Relaxed surfaces of CdAs2 (I4122)

Miller indices refer to the conventional cell with roughly a = 8.0 Å, c = 4.7 Å. A slab's termination, or an adsorbate's site, needn't be the most stable one. Unless it was free, the lattice is the bulk crystal's, which may come from another functional.

A (211) slab (20 As and 10 Cd atoms), relaxed in r2SCAN with the first 9 atoms held:
30
Lattice="6.1616 0 0 -2.6969 8.6605 0 0 0 27.2532" pbc="T T F"
As -0.135 4.932 11.303
Cd 2.182 3.511 11.482
As 2.701 6.774 12.911
Cd 5.263 1.639 13.628
As -0.585 4.344 13.63
As 3.15 4.548 13.807
As -1.933 8.209 14.163
Cd 0.384 6.788 14.343
As 3.6 1.391 15.771
As -0.009 0.411 6.961
As 4.005 6.779 7.348
As 1.596 1.709 8.233
As -0.034 6.649 8.201
Cd 0.342 4.033 8.306
Cd 3.999 0.32 8.54
As 4.438 3.558 10.007
As 1.137 1.153 10.596
As 4.881 1.328 10.899
Cd -1.55 7.159 10.93
As 3.774 7.61 16.479
Cd 3.435 4.891 16.592
As 1.338 7.812 16.659
As 5.131 2.797 17.041
Cd 1.357 1.395 17.352
As 1.862 4.658 18.786
Cd 2.488 8.308 19.282
As 4.631 2.254 19.396
Cd -0.69 5.06 19.437
As 2.206 2.38 19.66
As 3.217 6.022 20.332

A (110) slab (24 As and 12 Cd atoms), relaxed in r2SCAN:
36
Lattice="4.7071 0 0 0 11.3887 0 0 0 31.4631" pbc="T T F"
Cd 2.354 0 7.803
As 3.032 4.687 8.893
As 1.675 6.701 8.893
As 4.275 1.159 9.024
As 0.432 10.23 9.024
Cd 1.321 3.119 10.116
Cd 3.386 8.27 10.116
As 2.926 1.092 11.093
As 4.075 4.64 11.115
As 0.632 6.749 11.115
As 1.781 10.296 11.093
Cd 0 0 12.861
Cd 2.354 5.694 12.915
As 1.77 1.074 14.626
As 2.937 10.314 14.626
As 0.589 4.627 14.697
As 4.118 6.762 14.697
Cd 3.526 2.847 15.732
Cd 1.181 8.542 15.732
As 0.589 1.068 16.766
As 1.77 4.62 16.837
As 2.937 6.769 16.837
As 4.118 10.321 16.766
Cd 2.354 0 18.548
Cd 0 5.694 18.602
As 4.075 1.054 20.348
As 0.632 10.334 20.348
As 2.926 4.602 20.37
As 1.781 6.787 20.37
Cd 1.321 2.576 21.347
Cd 3.386 8.813 21.347
As 4.275 4.535 22.439
As 0.432 6.853 22.439
As 3.032 1.007 22.57
As 1.675 10.382 22.57
Cd 2.354 5.694 23.66

A (211) slab (40 As and 20 Cd atoms), relaxed in r2SCAN with the first 26 atoms held:
60
Lattice="9.0707 0 0 3.664 11.7658 0 0 0 28.6813" pbc="T T F"
As 7.497 1.29 11.478
As 9.329 7.173 11.478
Cd 1.832 0.371 12.195
As 6.154 5.149 12.197
Cd 3.664 6.254 12.195
As 7.986 11.032 12.197
As 5.238 1.523 12.375
As 7.07 7.406 12.375
As 10.245 5.288 12.731
As 12.077 11.171 12.731
Cd 8.199 3.498 12.911
Cd 10.031 9.381 12.911
As 2.09 2.032 14.339
As 3.922 7.915 14.339
As 7.986 0.009 15.058
Cd 5.496 1.113 15.056
As 9.818 5.892 15.058
Cd 7.328 6.996 15.056
As 8.902 2.265 15.235
As 10.734 8.148 15.235
As 3.006 0.147 15.591
As 4.838 6.03 15.591
Cd 2.793 4.24 15.771
Cd 4.625 10.123 15.771
As 5.754 2.774 17.199
As 7.586 8.657 17.199
Cd 3.286 8.629 8.075
As 3.799 0.589 8.543
As 5.758 6.318 8.481
As 2.508 4.318 8.767
As 1.556 0.857 9.399
As 3.5 6.369 9.451
As 4.413 10.389 9.672
Cd 9.252 4.868 9.796
As 8.309 10.472 9.81
Cd 10.892 10.923 9.808
As 6.605 4.505 9.861
Cd 6.478 8.44 9.89
Cd 4.462 2.747 9.971
As 2.594 0.767 17.92
As 4.407 6.646 17.909
Cd 10.98 7.701 17.947
Cd 9.106 1.562 17.967
As 3.479 3.029 18.033
As 5.336 8.905 18.109
As 8.488 6.789 18.482
As 6.587 0.964 18.603
Cd 6.46 4.942 18.685
Cd 8.243 10.835 18.757
As 9.269 3.411 20.122
As 11.235 9.392 20.127
Cd 3.864 2.804 20.694
Cd 5.447 7.787 20.676
As 8.098 7.497 20.814
As 6.214 1.681 20.936
As 8.998 9.75 21.04
As 7.128 3.944 21.113
Cd 10.321 6.22 21.587
As 3.126 8.048 21.845
As 1.699 3.666 21.888

A (100) slab (32 As and 16 Cd atoms), relaxed in r2SCAN with the first 18 atoms held:
48
Lattice="8.053 0 0 0 9.4141 0 0 0 28.9733" pbc="T T F"
Cd 4.027 0 11.717
Cd 0 1.177 11.717
Cd 4.027 4.707 11.717
Cd 0 5.884 11.717
As 6.04 2.942 12.217
As 6.04 7.649 12.217
As 4.527 1.765 13.73
As 7.553 4.119 13.73
As 4.527 6.472 13.73
As 7.553 8.826 13.73
As 6.04 0.588 15.243
As 6.04 5.295 15.243
Cd 0 2.354 15.744
Cd 4.027 3.53 15.744
Cd 0 7.061 15.744
Cd 4.027 8.237 15.744
As 2.013 0.588 16.244
As 2.013 5.295 16.244
As 6.41 8.534 6.303
Cd 7.374 1.264 7.372
Cd 8.02 6.958 7.601
As 7.15 3.865 7.732
Cd 4.363 8.43 7.85
As 2.04 0.438 8.134
As 2.229 5.358 8.089
Cd 4.659 3.811 8.563
As 0.611 4.363 9.604
As 3.456 1.688 9.672
As 3.63 6.519 9.717
As 0.585 8.704 9.75
As 1.946 2.917 11.117
As 2.083 7.608 11.32
As 3.522 1.774 17.754
As 0.506 4.109 17.754
As 3.546 6.455 17.754
As 0.482 8.842 17.755
As 2.015 7.65 19.238
As 2.014 2.941 19.276
Cd 0.026 5.94 19.676
Cd 4.004 9.361 19.677
Cd 0.104 1.134 19.91
Cd 3.924 4.748 19.909
As 6.041 2.941 20.121
As 6.041 7.649 20.691
As 5.219 1.207 21.688
As 6.863 4.677 21.685
As 4.858 6.04 22.081
As 7.223 9.256 22.083

A (411) slab (24 As and 12 Cd atoms), relaxed in r2SCAN with the first 14 atoms held:
36
Lattice="9.0707 0 0 -0.0892 9.3274 0 0 0 24.6397" pbc="T T F"
Cd 8.11 8.725 10.234
As 2.445 7.705 10.798
As 2.046 2.173 11.022
As 7.025 2.609 11.359
As 4.704 8.439 11.364
Cd 5.407 5.817 11.587
Cd 4.535 1.738 12.038
As 7.941 0.718 12.602
As 7.452 4.513 12.826
As 1.13 1.452 13.168
As 3.361 4.95 13.163
Cd 1.743 8.157 13.391
Cd 0.871 4.079 13.842
As 4.277 3.059 14.406
As 3.5 3.753 7.085
As 0.367 6.185 7.217
As 1.277 3.954 7.627
As 5.243 7.214 7.669
Cd 2.744 6.748 8.19
Cd 3.833 1.481 8.326
As 6.005 5.329 8.996
As 5.614 9.099 9.176
As 8.315 6.107 9.414
As 1.62 0.283 9.544
Cd 0.068 3.664 10.056
As 3.687 6.878 14.682
Cd 6.269 6.65 14.799
As 6.511 3.842 15.014
As 8.724 7.406 14.998
Cd 7.447 1.387 15.25
As 0.49 5.446 16.213
Cd 1.621 0.923 16.34
As 3.987 1.894 16.572
As 2.55 6.571 16.874
As 8.436 9.007 16.852
Cd 3.355 4.221 17.248
